Relaxed surfaces of AsP3La4 (Pm-3m)

Miller indices refer to the conventional cell with roughly a = 6.1 Å. A slab's termination, or an adsorbate's site, needn't be the most stable one. Unless it was free, the lattice is the bulk crystal's, which may come from another functional.

A (100) slab (3 As, 12 La and 9 P atoms), relaxed in r2SCAN+rVV10 with the first 8 atoms held:
24
Lattice="6.0829 0 0 0 6.0829 0 0 0 30.8473" pbc="T T F"
As 0 0 13.903
La 3.041 0 13.903
La 0 3.041 13.903
P 3.041 3.041 13.903
La 0 0 16.944
P 3.041 0 16.944
P 0 3.041 16.944
La 3.041 3.041 16.944
As 0 0 7.785
La 3.041 0 7.911
La 0 3.041 7.911
P 3.041 3.041 7.91
La 0 0 10.849
P 3.041 0 10.853
P 0 3.041 10.853
La 3.041 3.041 10.87
As 0 0 20.004
La 3.041 0 19.984
La 0 3.041 19.984
P 3.041 3.041 19.989
La 3.041 3.041 22.918
La 0 0 22.995
P 3.041 0 22.966
P 0 3.041 22.966
